Relaxed surfaces of GaAlS3 (C2/m)

Miller indices refer to the conventional cell with roughly a = 14.9 Å, b = 3.6 Å, c = 7.1 Å, beta = 103.8°. A slab's termination, or an adsorbate's site, needn't be the most stable one. Unless it was free, the lattice is the bulk crystal's, which may come from another functional.

A (20-1) slab (6 Al, 6 Ga and 18 S atoms), relaxed in r2SCAN+rVV10 with the first 12 atoms held:
30
Lattice="3.6053 0 0 1.8026 9.1298 0 0 0 29.5392" pbc="T T F"
Ga 1.803 5.216 11.194
Ga 1.803 1.017 12.657
S 3.605 2.154 13.345
S 3.605 8.005 13.37
S 1.803 5.141 13.528
Al 1.803 7.31 14.73
Al 3.605 4.043 14.81
S 3.605 6.212 16.011
S 3.605 0.07 16.194
S 1.803 3.349 16.17
Ga 1.803 1.207 16.882
Ga 3.605 6.137 18.345
S 3.605 6.557 6.978
S 3.605 0.324 7.634
S 1.802 3.29 7.8
Ga 1.802 5.547 7.927
Al 3.605 8.359 8.649
Al 3.605 2.235 8.993
S 1.802 7.054 9.87
S 1.802 1.065 10.331
S 3.605 4.052 10.585
S 1.802 7.302 18.954
S 1.804 1.159 19.208
S 3.606 4.3 19.669
Al 1.803 9.118 20.546
Al 1.803 2.995 20.891
Ga 3.606 5.806 21.612
S 3.605 8.064 21.739
S 3.606 1.9 21.905
S 1.803 4.796 22.562

A (100) slab (4 Al, 4 Ga and 12 S atoms), relaxed in r2SCAN+rVV10:
20
Lattice="3.6053 0 0 0 6.9584 0 0 0 26.6717" pbc="T T F"
S 0 0.301 6.926
S 0 3.374 6.903
Al 1.803 1.866 7.403
Ga 0 5.325 8.182
S 1.803 5.094 9.545
S 1.803 1.565 9.676
Ga 0 1.92 10.959
Al 1.803 5.278 11.945
S 0 3.75 12.239
S 0 6.904 12.195
S 1.803 1.675 14.433
S 1.803 5.479 14.476
Al 0 0.146 14.727
Ga 1.803 3.505 15.713
S 0 3.859 16.996
S 0 0.33 17.127
Ga 1.803 0.1 18.49
Al 0 3.559 19.269
S 1.803 5.124 19.745
S 1.803 2.051 19.769

A (100) slab (6 Al, 6 Ga and 18 S atoms), relaxed in r2SCAN+rVV10 with the first 10 atoms held:
30
Lattice="3.6053 0 0 0 6.9584 0 0 0 34.1341" pbc="T T F"
S 1.803 1.719 14.432
S 1.803 5.486 14.489
Al 0 0.207 14.648
Ga 1.803 3.534 15.772
S 0 0.098 17.036
S 0 3.628 17.098
Ga 1.803 0.192 18.362
Al 0 3.519 19.486
S 1.803 5.199 19.646
S 1.803 2.007 19.702
S 0 0.303 6.934
S 0 3.378 6.91
Al 1.803 1.868 7.406
Ga 0 5.327 8.194
S 1.803 5.099 9.559
S 1.803 1.565 9.677
Ga 0 1.93 10.955
Al 1.803 5.263 11.97
S 0 3.746 12.248
S 0 6.908 12.189
S 0 3.777 21.945
S 0 6.938 21.886
Al 1.803 5.422 22.164
Ga 0 1.796 23.179
S 1.803 2.161 24.457
S 1.803 5.586 24.575
Ga 0 5.358 25.94
Al 1.803 1.858 26.728
S 0 0.348 27.224
S 0 3.424 27.2
